Relaxed point defects in In2MgP4S12 (P2)

Each is one defect in a periodic cell, named by the atoms that it adds and removes. Nearby atoms may have rearranged, and its site needn't be the most stable one. Unless it was free, the lattice is the bulk crystal's, which may come from another functional.

One interstitial S atom (In6Mg3P12S37, charge +3, atomic moments summing to 0.7 μB), relaxed in r2SCAN+rVV10:
58
Lattice="8.0193 0 -6.5165 0 10.5495 0 10.2091 0 6.6207" pbc="T T T"
In 8.037 7.115 -6.455
P 8.049 0.033 -5.425
S 6.163 0.108 -4.891
S 9.105 1.732 -4.909
S 9.123 5.275 -4.854
S 9.145 8.924 -4.877
S 5.933 3.674 -4.767
S 5.13 1.563 -1.88
S 8.089 10.52 -1.761
S 2.067 3.635 -1.661
S 14.173 0.054 -1.649
S 11.215 1.667 -1.598
S 14.268 3.64 -1.584
S 5.018 5.267 -1.645
S 8.207 6.93 -1.56
S 2.099 7.007 -1.609
S 5.13 8.759 -1.599
S 2.09 10.529 -1.626
S 11.081 5.22 -1.528
S 14.317 7.09 -1.544
S 11.21 8.892 -1.55
S 8.329 3.387 -1.338
P 6.187 10.49 -1.259
P 3.095 5.309 -1.077
P 12.288 0.055 -1.044
P 15.159 5.311 -0.997
P 9.172 5.296 -0.863
In 3.211 1.865 -0.096
Mg 3.114 8.824 0.011
Mg 9.214 9.086 0.031
Mg 15.255 9.112 0.039
S 6.803 3.166 0.06
In 12.227 3.305 0.116
In 18.005 3.387 0.123
In 6.141 6.946 0.07
In 12.262 7.179 0.116
P 6.158 0.058 0.959
P 3.088 5.26 1.133
P 12.194 0.058 1.194
P 15.253 5.353 1.216
P 9.274 5.375 1.345
S 7.378 1.739 1.455
S 4.238 0.105 1.601
S 7.146 8.988 1.649
S 4.037 3.6 1.724
S 13.273 5.324 1.743
S 4.035 6.99 1.699
S 16.15 7.123 1.729
S 10.158 7.175 1.71
S 13.311 8.944 1.708
S 10.296 0.003 1.757
S 13.231 1.684 1.787
S 10.185 3.701 1.901
S 7.32 5.479 1.92
S 9.334 1.675 4.853
S 9.147 5.309 5.011
S 9.316 8.899 4.966
P 10.318 0.053 5.493

One interstitial S atom (In6Mg3P12S37, charge -3, atomic moments summing to 0.6 μB), loosely relaxed in r2SCAN+rVV10:
58
Lattice="8.0193 0 -6.5165 0 10.5495 0 10.2091 0 6.6207" pbc="T T T"
In 7.903 3.091 -6.211
P 7.995 10.395 -5.403
S 9.052 8.7 -4.908
S 6.088 10.444 -4.887
S 9.085 1.436 -4.77
S 9.16 5.176 -4.802
S 5.006 1.446 -1.822
S 14.215 3.727 -1.758
S 4.936 5.191 -1.767
S 11.185 1.769 -1.683
S 2.138 3.43 -1.686
S 8.28 3.589 -1.746
S 5.038 8.71 -1.671
S 11.102 9.041 -1.659
S 7.998 10.456 -1.697
S 14.13 0.137 -1.605
S 11.023 5.312 -1.588
S 2.117 6.91 -1.643
S 8.19 7.01 -1.58
S 14.084 7.209 -1.469
P 15.319 5.377 -1.377
P 6.092 10.411 -1.18
P 12.212 0.136 -1.109
P 2.986 5.105 -1.147
P 9.072 5.258 -0.923
In 6.118 3.121 -0.328
In 12.149 3.468 0.006
In 6.074 6.909 -0.027
In 12.146 7.201 0.004
Mg 3.032 8.805 -0.038
Mg 9.132 9.01 0.028
Mg 15.159 9.008 -0.014
P 15.213 5.262 0.959
P 5.988 10.439 1.043
P 12.081 0.134 1.119
P 3.079 5.107 1.068
S 6.816 4.849 1.258
P 8.987 5.384 1.41
S 10.205 7.217 1.479
S 10.166 0.13 1.625
S 7.008 1.52 1.564
S 3.942 3.425 1.597
S 13.26 5.319 1.61
S 3.945 6.91 1.571
S 16.105 7.01 1.608
S 7.068 8.761 1.581
S 4.087 10.389 1.588
S 13.106 1.765 1.695
S 13.194 9.038 1.671
S 15.986 3.591 1.811
S 10.091 3.737 1.79
S 8.17 6.255 3.292
S 9.254 1.502 4.999
S 9.218 8.743 4.977
S 12.188 10.397 4.962
S 9.473 4.808 5.32
P 10.288 10.426 5.514
In 10.209 6.886 6.584

Mg in place of one P atom (In6Mg4P11S36, charge +1), relaxed in r2SCAN+rVV10:
57
Lattice="8.0193 0 -6.5165 0 10.5495 0 10.2091 0 6.6207" pbc="T T T"
In 8.133 7.087 -6.409
S 8.051 0.836 -5.501
S 6.175 0.279 -4.882
S 5.979 3.693 -4.854
S 9.118 4.959 -4.947
S 9.159 8.479 -4.713
Mg 7.218 9.046 -3.439
S 8.05 0.023 -1.614
S 14.123 0.088 -1.628
S 5.1 1.68 -1.643
S 11.151 1.68 -1.632
S 8.157 3.649 -1.648
S 14.261 3.694 -1.615
S 5.03 5.259 -1.614
S 11.084 5.316 -1.588
S 2.165 7.045 -1.599
S 5.136 8.898 -1.641
S 8.193 7.083 -1.466
S 14.295 7.138 -1.543
S 11.15 8.919 -1.531
S 2.055 0.125 -1.444
P 3.022 5.246 -1.131
P 6.109 0.073 -1.023
P 12.231 0.08 -1.048
P 9.11 5.28 -1.045
P 15.156 5.365 -1.022
In 12.176 3.326 0.034
In 6.127 3.307 0.072
In 6.071 7.043 0.113
In 12.206 7.179 0.089
Mg 9.168 9.042 0.121
Mg 15.234 9.205 0.059
Mg 2.925 8.937 0.177
P 3.098 5.132 1.076
P 6.02 0.012 1.198
P 12.138 0.087 1.187
P 9.205 5.287 1.166
P 15.221 5.323 1.192
S 3.986 6.907 1.641
S 7.123 1.613 1.722
S 4.047 3.489 1.662
S 10.131 3.631 1.734
S 7.222 5.244 1.718
S 13.239 5.309 1.709
S 10.074 7.067 1.695
S 16.091 7.137 1.652
S 7.106 8.867 1.669
S 13.274 8.974 1.694
S 4.123 10.501 1.728
S 10.25 0.012 1.762
S 13.171 1.72 1.757
S 9.283 1.674 4.632
S 12.303 3.617 4.835
S 9.136 5.399 4.971
S 9.303 9.006 5.176
P 10.326 0.2 5.543
In 10.098 3.332 6.389

Mg in place of one P atom (In6Mg4P11S36, charge +3), relaxed in r2SCAN+rVV10:
57
Lattice="8.0193 0 -6.5165 0 10.5495 0 10.2091 0 6.6207" pbc="T T T"
P 7.96 10.498 -5.506
S 8.941 4.905 -5.23
S 8.858 1.678 -4.977
S 9.149 8.873 -4.985
Mg 11.053 4.394 -4.041
S 8.153 3.66 -1.884
S 5.143 1.646 -1.767
S 8.022 10.371 -1.841
S 14.075 0.086 -1.678
S 11.082 5.254 -1.676
S 8.273 7.089 -1.747
S 4.93 5.215 -1.577
S 14.277 7.008 -1.607
S 2.123 7.076 -1.573
S 4.982 8.893 -1.555
S 11.148 8.874 -1.608
S 11.035 1.632 -1.525
S 14.212 3.567 -1.542
P 6.173 0.011 -1.196
P 9.066 5.287 -1.198
P 12.197 0.037 -1.066
P 15.102 5.255 -0.976
P 3.294 5.804 -0.526
Mg 2.869 9.205 -0.261
S 2.163 4.071 -0.166
In 6.265 3.244 -0.098
In 6.236 7.127 -0.149
Mg 15.186 9.063 -0.074
Mg 9.14 9.084 0.011
In 12.17 3.24 0.117
In 18.161 7.046 0.1
In 12.186 7.213 0.068
In 17.275 2.89 0.258
P 6.312 0.146 1.026
P 9.172 5.281 1.026
P 15.076 5.355 1.244
P 12.13 10.548 1.176
S 3.881 6.588 1.283
S 7.639 1.575 1.356
S 7.154 5.283 1.509
S 9.979 7.072 1.565
S 4.321 0.692 1.673
S 10.066 3.64 1.688
S 13.073 5.363 1.686
S 16.065 7.069 1.736
S 6.957 8.875 1.677
S 13.274 8.894 1.651
S 16.272 10.505 1.666
S 13.165 1.626 1.775
S 10.25 10.437 1.773
S 4.733 2.691 1.988
S 15.782 3.652 2.055
S 9.049 1.502 4.748
S 12.117 0.233 4.826
S 9.239 8.767 4.904
S 9.084 5.082 5.097
P 10.236 10.531 5.382

Mg in place of one P atom (In6Mg4P11S36, charge -1), loosely relaxed in r2SCAN+rVV10:
57
Lattice="8.0193 0 -6.5165 0 10.5495 0 10.2091 0 6.6207" pbc="T T T"
In 8.094 3.256 -6.442
In 8.042 6.945 -6.364
P 7.976 10.483 -5.314
S 8.658 5.125 -4.811
S 9.025 8.801 -4.753
S 6.053 10.477 -4.843
S 9.012 1.562 -4.745
Mg 10.921 5.57 -4.168
S 5.132 1.61 -1.794
S 8.23 3.56 -1.707
S 14.111 3.651 -1.707
S 5.051 5.23 -1.655
S 8.051 10.503 -1.686
S 14.13 0.004 -1.572
S 11.163 1.642 -1.562
S 11.02 5.284 -1.63
S 8.098 7.027 -1.573
S 14.265 7.052 -1.567
S 11.134 8.89 -1.553
S 5.041 8.868 -1.526
S 2.032 10.306 -1.538
P 6.152 0.01 -1.121
P 9.009 5.277 -1.106
P 15.115 5.26 -1.053
S 2.351 6.769 -1.059
P 12.234 0.017 -1.021
P 3.171 4.863 -0.849
In 6.135 3.294 -0.154
In 12.18 7.133 0.049
Mg 9.095 9.048 0.024
In 12.259 3.218 0.125
Mg 15.213 8.98 0.073
In 5.963 7.116 0.182
Mg 3.146 8.997 0.345
S 3.742 3.826 0.905
P 6.08 0.14 1.108
P 9.165 5.257 1.096
P 15.149 5.207 1.154
P 12.097 10.529 1.215
S 4.188 0.343 1.643
S 7.181 1.766 1.583
S 7.195 5.241 1.647
S 13.133 5.238 1.638
S 10.022 7.045 1.606
S 15.92 3.468 1.669
S 10.099 3.601 1.67
S 15.948 6.994 1.715
S 13.197 8.845 1.701
S 7.175 9.02 1.659
S 13.165 1.574 1.83
S 10.204 10.491 1.76
S 4.25 7.415 1.918
S 12.175 3.591 4.805
S 9.322 1.536 4.993
S 9.068 5.194 4.956
S 9.259 8.742 5.102
P 10.343 10.447 5.6

Mg in place of one P atom (In6Mg4P11S36, charge -3), loosely relaxed in r2SCAN+rVV10:
57
Lattice="8.0193 0 -6.5165 0 10.5495 0 10.2091 0 6.6207" pbc="T T T"
P 7.979 10.527 -5.319
S 8.656 5.216 -4.841
S 9.05 8.846 -4.822
S 6.051 10.492 -4.846
S 9.022 1.583 -4.706
S 5.161 1.596 -1.756
S 14.163 3.662 -1.69
S 10.989 5.254 -1.659
S 8.066 10.451 -1.72
S 11.137 1.62 -1.606
S 8.063 3.595 -1.593
S 2.046 3.661 -1.63
S 14.261 7.067 -1.578
S 5.076 8.828 -1.616
S 11.13 8.88 -1.591
S 1.998 10.54 -1.555
S 14.113 10.547 -1.61
S 4.954 5.198 -1.46
S 2.162 7.027 -1.503
S 8.122 7.025 -1.528
P 12.214 0.014 -1.06
P 8.986 5.24 -1.075
P 6.167 10.509 -1.146
P 15.137 5.279 -1.047
P 2.973 5.239 -0.687
In 12.202 3.281 0.027
In 0.094 7.012 0.047
In 12.16 7.088 -0.01
Mg 9.105 9 0.006
In 0.196 3.312 0.096
Mg 3.114 8.933 0.115
Mg 15.207 8.998 0.062
In 5.739 3.212 0.184
In 5.946 7.018 0.172
P 6.121 0.019 1.077
P 9.172 5.262 1.125
P 15.173 5.247 1.156
P 12.103 10.545 1.167
S 7.288 1.588 1.527
S 4.227 0.136 1.582
S 13.157 5.261 1.627
S 10.082 7.047 1.6
S 7.197 8.88 1.618
S 13.165 1.61 1.735
S 15.946 3.522 1.693
S 10.153 3.616 1.69
S 15.978 7.041 1.687
S 13.187 8.857 1.658
S 10.211 10.513 1.713
S 7.25 5.234 1.753
S 4.115 7.358 1.763
Mg 3.022 5.292 1.928
S 4.221 3.339 2.017
S 9.071 5.258 4.933
S 9.251 1.644 5.06
S 9.236 8.858 5.068
P 10.309 0.013 5.596

Mg in place of one P atom (In6Mg4P11S36, charge +2, atomic moments summing to 0.6 μB), relaxed in r2SCAN+rVV10:
57
Lattice="8.0193 0 -6.5165 0 10.5495 0 10.2091 0 6.6207" pbc="T T T"
S 7.997 0.519 -5.405
S 9.105 5.108 -4.958
S 6.058 3.656 -4.923
S 6.123 0.05 -4.823
S 9.133 8.685 -4.815
Mg 7.167 8.78 -3.306
S 5.109 1.683 -1.655
S 8.145 3.654 -1.659
S 8.042 10.519 -1.661
S 14.107 0.082 -1.633
S 11.137 1.673 -1.62
S 14.259 3.672 -1.635
S 5.051 5.298 -1.595
S 11.091 5.305 -1.583
S 2.174 7.074 -1.64
S 14.254 7.118 -1.555
S 5.118 8.892 -1.604
S 11.135 8.915 -1.521
S 2.019 0.177 -1.418
S 8.21 7.097 -1.435
P 3.049 5.292 -1.121
P 15.138 5.351 -1.058
P 6.12 0.079 -1.028
P 12.219 0.073 -1.041
P 9.119 5.264 -1.046
In 12.181 3.3 0.043
In 0.1 7.151 -0.011
Mg 15.182 9.132 0.01
In 6.113 3.31 0.077
In 12.184 7.164 0.103
Mg 3.031 8.956 0.082
In 6.089 7.071 0.18
Mg 9.188 9.09 0.15
P 3.102 5.205 1.089
P 6.034 0.03 1.199
P 12.15 0.082 1.199
P 9.214 5.284 1.17
P 15.262 5.283 1.156
S 16.131 7.119 1.599
S 7.125 1.636 1.728
S 4.021 3.555 1.691
S 10.14 3.629 1.744
S 7.221 5.243 1.713
S 13.299 5.28 1.721
S 3.949 6.99 1.664
S 10.078 7.063 1.705
S 7.132 8.897 1.693
S 13.259 8.945 1.7
S 4.129 10.517 1.707
S 10.266 0.045 1.8
S 13.211 1.703 1.753
S 9.208 1.698 4.85
S 12.354 3.632 4.858
S 9.109 5.438 4.878
S 9.272 9.003 5.076
P 10.298 0.157 5.577
In 10.155 3.524 6.304

Mg in place of one P atom (In6Mg4P11S36, charge -2, atomic moments summing to 0.6 μB), relaxed in r2SCAN+rVV10:
57
Lattice="8.0193 0 -6.5165 0 10.5495 0 10.2091 0 6.6207" pbc="T T T"
In 8.105 7.006 -6.437
P 7.967 10.526 -5.316
S 8.653 5.185 -4.828
S 9.053 8.853 -4.802
S 6.044 10.481 -4.832
S 8.97 1.606 -4.701
S 5.13 1.607 -1.732
S 14.137 3.678 -1.713
S 10.988 5.257 -1.68
S 8.057 10.475 -1.704
S 14.111 0.014 -1.599
S 11.125 1.623 -1.581
S 2.055 3.624 -1.621
S 8.099 3.593 -1.637
S 14.257 7.079 -1.588
S 5.052 8.861 -1.59
S 11.126 8.882 -1.577
S 4.954 5.2 -1.464
S 2.159 6.997 -1.472
S 8.116 7.038 -1.548
S 1.994 10.537 -1.541
P 8.997 5.264 -1.093
P 15.127 5.293 -1.062
P 6.16 10.534 -1.137
P 12.214 0.015 -1.045
P 2.971 5.204 -0.684
In 12.17 7.101 0.002
Mg 9.101 9.01 0.017
In 0.13 3.314 0.065
In 5.969 3.268 0.053
In 12.21 3.272 0.05
In 5.939 7.053 0.133
Mg 3.072 8.93 0.116
Mg 15.21 9.004 0.063
P 6.159 0.065 1.09
P 15.159 5.239 1.143
P 9.177 5.262 1.11
P 12.1 10.541 1.184
S 7.339 1.611 1.546
S 4.231 0.206 1.65
S 13.142 5.258 1.625
S 10.064 7.046 1.603
S 7.16 8.907 1.642
S 15.924 3.505 1.665
S 10.128 3.612 1.69
S 7.235 5.264 1.719
S 15.972 7.023 1.69
S 13.19 8.854 1.666
S 10.208 10.498 1.734
S 13.156 1.609 1.758
S 4.113 7.317 1.763
Mg 3.011 5.203 1.912
S 4.36 3.207 1.968
S 9.065 5.258 4.925
S 9.236 1.623 5.037
S 9.243 8.84 5.077
P 10.299 0.005 5.597

Mg in place of one S atom (In6Mg4P12S35, charge +2), loosely relaxed in r2SCAN+rVV10:
57
Lattice="8.0193 0 -6.5165 0 10.5495 0 10.2091 0 6.6207" pbc="T T T"
P 7.945 0.037 -5.39
S 6.038 0.034 -4.856
S 9.057 5.298 -4.924
S 9.017 8.895 -4.867
S 8.989 1.668 -4.811
S 8.346 3.623 -1.857
S 5.011 1.651 -1.695
S 14.066 0.014 -1.599
S 8.026 0.07 -1.641
S 11.188 1.687 -1.649
S 2.07 3.578 -1.632
S 4.967 5.258 -1.594
S 11.113 5.308 -1.564
S 2.136 7.001 -1.613
S 14.223 7.041 -1.584
S 8.154 7.059 -1.621
S 5.02 8.901 -1.615
S 11.104 8.873 -1.583
S 14.174 3.572 -1.46
P 6.112 0.039 -1.172
P 9.107 5.33 -1.124
P 2.967 5.232 -0.978
P 15.141 5.313 -1.035
P 12.148 10.534 -1.004
In 6.347 3.328 -0.398
In 0.024 7.099 -0.004
In 5.977 7.106 0.029
Mg 2.948 8.983 0.008
Mg 9.07 8.999 0.005
In 18.219 3.305 0.104
In 12.143 7.111 0.108
Mg 15.24 9.011 0.125
In 12.112 3.365 0.233
P 6.017 0.027 1.048
P 9.115 5.259 1.092
P 12.044 0.03 1.221
P 3.102 5.177 1.225
P 15.216 5.277 1.184
S 7.092 5.186 1.529
S 7.009 1.745 1.635
S 3.916 7.085 1.607
S 7.062 8.915 1.642
S 4.117 0.157 1.668
S 9.99 3.584 1.718
S 13.218 5.298 1.744
S 9.95 7.03 1.667
S 16.082 7.048 1.703
S 13.156 8.893 1.68
S 10.134 10.538 1.702
S 13.122 1.628 1.787
S 16.106 3.607 1.763
Mg 5.188 1.81 3.343
S 9.198 1.642 4.924
S 9.071 5.251 4.912
S 9.174 8.864 5.009
S 12.151 10.535 4.961
P 10.252 0.025 5.512

Mg in place of one S atom (In6Mg4P12S35, charge +4), relaxed in r2SCAN+rVV10:
57
Lattice="8.0193 0 -6.5165 0 10.5495 0 10.2091 0 6.6207" pbc="T T T"
P 8.055 10.489 -5.442
S 9.262 1.588 -5.149
S 6.028 3.528 -4.875
S 9.162 8.825 -4.925
S 9.16 5.23 -4.819
S 6.218 0.016 -4.739
Mg 10.157 2.956 -3.243
S 8.102 3.637 -1.795
S 4.909 1.634 -1.662
S 11.051 5.145 -1.683
S 5.053 8.778 -1.694
S 2.123 3.466 -1.637
S 14.208 3.517 -1.579
S 4.987 5.187 -1.616
S 8.214 7.038 -1.573
S 14.3 6.967 -1.58
S 11.151 8.755 -1.576
S 14.072 10.542 -1.649
S 11.031 1.543 -1.362
S 7.995 0.116 -1.154
P 2.974 5.165 -1.1
P 9.107 5.253 -1.095
P 5.865 10.534 -1.15
P 15.15 5.193 -1.033
P 12.217 10.439 -1.022
Mg 2.877 8.767 -0.258
In 6.064 3.287 -0.027
In 6.128 7 0.005
In 12.307 7.023 0.063
In 18.149 7.042 0.105
Mg 15.219 9.127 0.129
In 12.308 3.203 0.229
Mg 9.321 8.671 0.183
P 6.903 0.039 0.724
P 9.216 5.107 1.109
P 3.082 5.342 1.105
P 15.295 5.195 1.18
P 12.115 10.45 1.221
S 4.008 7.125 1.54
S 7.202 5.169 1.617
S 10.05 3.403 1.651
S 13.305 5.185 1.738
S 10.176 6.817 1.688
S 16.132 6.981 1.733
S 7.146 8.838 1.681
S 13.237 8.781 1.711
S 13.204 1.484 1.832
S 6.862 1.67 1.821
S 4.092 3.737 1.811
S 10.208 10.37 1.767
S 9.147 1.507 4.858
S 9.118 5.194 4.922
S 12.229 6.872 4.923
S 12.152 10.461 4.859
S 9.149 8.794 5.009
P 10.26 10.484 5.445
In 10.09 3.225 6.437

Mg in place of one S atom (In6Mg4P12S35, charge +1, atomic moments summing to 0.6 μB), loosely relaxed in r2SCAN+rVV10:
57
Lattice="8.0193 0 -6.5165 0 10.5495 0 10.2091 0 6.6207" pbc="T T T"
In 8.038 7.108 -6.501
P 7.966 0.033 -5.386
S 9.066 5.28 -4.95
S 9.055 8.898 -4.871
S 6.062 0.003 -4.847
S 8.997 1.666 -4.796
S 5.048 1.574 -1.805
S 4.897 5.368 -1.753
S 11.221 1.684 -1.692
S 8.171 3.596 -1.665
S 8.053 10.544 -1.653
S 2.061 7.048 -1.614
S 8.177 7.034 -1.594
S 14.22 7.055 -1.576
S 5.039 8.867 -1.61
S 11.099 8.871 -1.593
S 14.074 10.529 -1.606
S 14.126 3.606 -1.484
S 11.052 5.239 -1.541
P 6.133 0.019 -1.187
P 2.959 5.287 -1.054
P 9.042 5.266 -1.053
P 15.133 5.314 -1.047
P 12.152 10.527 -1.023
In 5.98 3.359 -0.174
In 0.039 3.31 -0.008
In 6.004 7.057 -0.014
Mg 2.985 8.993 -0.013
Mg 9.073 8.983 0.035
In 12.141 7.098 0.077
Mg 15.243 9.014 0.123
In 12.045 3.378 0.228
P 6.076 0.008 1.042
P 12.059 0.039 1.2
P 3.115 5.164 1.156
P 9.12 5.314 1.163
P 15.219 5.27 1.171
S 4.161 0.166 1.639
S 3.931 7.053 1.573
S 7.055 8.856 1.632
S 10.153 0.028 1.689
S 7.129 1.63 1.701
S 13.14 1.645 1.739
S 16.126 3.609 1.738
S 7.15 5.321 1.679
S 13.228 5.302 1.728
S 16.084 7.048 1.688
S 10.042 7.078 1.661
S 13.166 8.903 1.664
S 10.011 3.639 1.799
Mg 5.261 1.774 3.315
S 9.193 1.648 4.947
S 12.263 3.619 4.932
S 9.06 5.262 4.913
S 12.155 0.026 4.965
S 9.173 8.881 5.008
P 10.258 0.032 5.52

Mg in place of one S atom (In6Mg4P12S35, charge +3, atomic moments summing to 0.7 μB), relaxed in r2SCAN+rVV10:
57
Lattice="8.0193 0 -6.5165 0 10.5495 0 10.2091 0 6.6207" pbc="T T T"
P 8.068 10.494 -5.445
S 9.278 1.587 -5.152
S 6.05 3.537 -4.884
S 9.171 8.832 -4.93
S 9.135 5.241 -4.848
S 6.233 0.015 -4.736
Mg 10.156 2.986 -3.248
S 8.186 3.643 -1.824
S 4.875 1.537 -1.718
S 2.118 3.486 -1.661
S 4.938 5.242 -1.691
S 5.062 8.711 -1.68
S 14.197 3.527 -1.573
S 11.103 5.181 -1.645
S 8.24 7.029 -1.581
S 14.322 6.981 -1.579
S 11.144 8.789 -1.582
S 14.075 10.541 -1.632
S 11.038 1.561 -1.367
S 7.964 0.102 -1.107
P 2.972 5.193 -1.127
P 9.143 5.256 -1.094
P 5.831 10.49 -1.128
P 15.152 5.197 -1.037
P 12.213 10.455 -1.02
Mg 2.884 8.745 -0.27
In 6.075 3.24 -0.027
In 6.135 6.935 -0.005
In 12.307 7.025 0.045
In 18.146 7.04 0.099
Mg 15.222 9.136 0.138
In 12.282 3.234 0.238
Mg 9.304 8.679 0.18
P 6.847 10.54 0.769
P 9.219 5.146 1.123
P 3.063 5.333 1.089
P 15.3 5.198 1.178
P 12.113 10.461 1.22
S 3.997 7.104 1.536
S 10.049 3.431 1.663
S 7.246 5.225 1.678
S 10.207 6.845 1.683
S 16.131 6.989 1.725
S 7.139 8.764 1.674
S 13.24 8.795 1.703
S 13.2 1.5 1.821
S 4.04 3.727 1.809
S 13.325 5.188 1.752
S 10.207 10.386 1.761
S 6.825 1.561 1.919
S 9.162 1.521 4.868
S 9.108 5.192 4.91
S 12.186 6.887 4.916
S 12.152 10.459 4.86
S 9.137 8.809 5.012
P 10.262 10.487 5.448
In 10.131 3.248 6.433

In in place of one Mg atom (In7Mg2P12S36, charge -1), relaxed in r2SCAN+rVV10:
57
Lattice="8.0193 0 -6.5165 0 10.5495 0 10.2091 0 6.6207" pbc="T T T"
P 7.943 10.51 -5.395
S 9.076 5.186 -4.887
S 9.017 8.796 -4.898
S 6.046 10.472 -4.857
S 9.033 1.526 -4.809
S 5.098 1.684 -1.655
S 8.135 3.631 -1.651
S 4.925 5.214 -1.676
S 5.037 8.963 -1.689
S 11.17 1.592 -1.632
S 14.229 3.557 -1.602
S 11.109 5.162 -1.554
S 2.097 7.002 -1.633
S 8.379 7.042 -1.641
S 11.11 8.855 -1.561
S 8.036 10.528 -1.627
S 14.114 10.495 -1.599
S 14.251 7.003 -1.544
P 6.133 0.054 -1.095
P 2.985 5.212 -1.116
P 9.118 5.257 -1.059
P 15.13 5.228 -1.022
P 12.217 10.526 -1.045
In 6.075 3.359 0.034
In 6.157 7.062 0.037
In 3.077 9.046 0.012
In 12.18 3.233 0.078
In 18.185 3.216 0.113
In 18.196 6.974 0.085
In 12.125 7.057 0.053
Mg 9.112 9.001 0.061
Mg 15.174 8.958 0.069
P 6.093 0.036 1.15
P 3.034 5.268 1.107
P 9.188 5.208 1.166
P 15.206 5.222 1.196
P 12.12 10.522 1.18
S 4.156 0.045 1.714
S 7.068 1.694 1.716
S 3.996 3.632 1.706
S 10.153 3.562 1.734
S 13.227 5.249 1.706
S 3.867 7.023 1.681
S 10.032 7.008 1.674
S 16.093 6.996 1.703
S 13.192 8.824 1.689
S 10.225 10.491 1.743
S 13.191 1.574 1.766
S 16.086 3.561 1.802
S 7.261 5.15 1.778
S 7.167 8.968 1.751
S 12.118 0.003 4.941
S 9.141 1.536 4.9
S 12.232 3.581 4.943
S 9.071 5.218 4.937
S 9.179 8.787 4.991
P 10.194 10.505 5.506

In in place of one Mg atom (In7Mg2P12S36, charge -3), loosely relaxed in r2SCAN+rVV10:
57
Lattice="8.0193 0 -6.5165 0 10.5495 0 10.2091 0 6.6207" pbc="T T T"
In 7.973 3.378 -6.457
P 7.957 0.026 -5.358
S 8.94 1.679 -4.792
S 9.076 8.976 -4.768
S 6.042 10.483 -4.845
S 9.222 4.941 -4.601
S 4.848 4.913 -1.847
S 2.429 7.089 -1.823
S 5.186 1.714 -1.667
S 8.44 7.056 -1.669
S 5 9.029 -1.729
S 11.148 1.568 -1.62
S 14.119 3.53 -1.586
S 8.159 3.646 -1.648
S 14.234 7.001 -1.557
S 8.064 10.494 -1.611
S 14.111 10.48 -1.574
S 11.129 5.156 -1.546
S 11.113 8.841 -1.536
P 6.147 0.049 -1.11
P 15.084 5.197 -1.062
P 2.998 5.261 -1.141
P 9.142 5.276 -1.063
P 12.21 10.515 -1.035
In 6.027 6.946 -0.114
In 6.135 3.38 0.042
In 0.096 6.925 -0.01
In 3.04 9.01 0.024
In 12.152 3.222 0.086
In 12.145 7.027 0.056
Mg 9.079 8.944 0.08
Mg 15.234 8.935 0.076
P 6.107 0.012 1.128
P 3.043 5.245 1.153
P 9.195 5.198 1.171
P 15.166 5.264 1.167
P 12.102 10.508 1.189
S 4.171 0.049 1.686
S 7.112 1.648 1.704
S 10.142 3.523 1.707
S 4.124 3.635 1.655
S 13.185 5.176 1.689
S 10.061 6.988 1.685
S 15.957 7.014 1.745
S 13.188 8.821 1.676
S 7.113 8.903 1.698
S 10.204 10.473 1.74
S 13.161 1.562 1.777
S 16.101 3.601 1.751
S 7.305 5.126 1.815
S 3.744 7.037 1.784
S 8.953 5.11 4.829
S 9.157 8.929 4.95
S 12.117 0.062 4.986
S 9.185 1.671 4.977
S 12.065 3.702 4.954
P 10.183 0.024 5.54

In in place of one P atom (In7Mg3P11S36, charge +2), loosely relaxed in r2SCAN+rVV10:
57
Lattice="8.0193 0 -6.5165 0 10.5495 0 10.2091 0 6.6207" pbc="T T T"
In 8.065 7.015 -6.428
P 8.046 10.492 -5.394
S 9.353 8.914 -5.005
S 8.627 5.108 -4.821
S 6.188 10.293 -4.773
S 8.711 1.74 -4.623
S 8.282 3.647 -1.756
S 5.137 5.293 -1.764
S 5.175 1.664 -1.722
S 8.081 10.428 -1.694
S 14.089 0.103 -1.598
S 14.179 3.672 -1.622
S 11.123 5.309 -1.602
S 8.292 7.115 -1.622
S 14.258 7.117 -1.582
S 5.044 8.906 -1.585
S 11.129 8.917 -1.56
S 11.062 1.654 -1.515
P 6.198 0.027 -1.148
S 2.395 3.742 -1.093
P 9.143 5.328 -1.098
P 12.198 0.06 -1.013
P 15.073 5.339 -1.009
P 3.301 5.576 -0.877
Mg 2.823 9.068 -0.521
In 6.35 3.278 -0.12
In 6.147 7.06 -0.125
Mg 15.209 9.058 -0.008
In 12.163 3.313 0.095
In 12.146 7.197 0.068
Mg 9.134 9.017 0.107
In 17.647 3.357 0.301
S 3.773 6.251 1.028
P 6.27 0.13 1.074
P 9.168 5.293 1.121
P 12.104 0.029 1.219
P 15.068 5.34 1.208
In 2.518 3.622 1.423
S 7.55 1.583 1.497
S 7.129 5.263 1.56
S 4.301 0.638 1.732
S 13.076 5.381 1.697
S 9.968 7.079 1.691
S 16.037 7.065 1.725
S 6.861 8.846 1.715
S 13.243 8.918 1.684
S 13.132 1.666 1.789
S 10.065 3.646 1.759
S 15.686 3.554 1.849
S 10.22 10.468 1.817
S 4.663 2.667 2.028
S 12.133 0.426 4.946
S 12.286 6.982 4.877
S 9.03 1.66 5.046
S 9.053 5.267 5.011
S 9.339 8.893 5.018
P 10.255 0.134 5.522
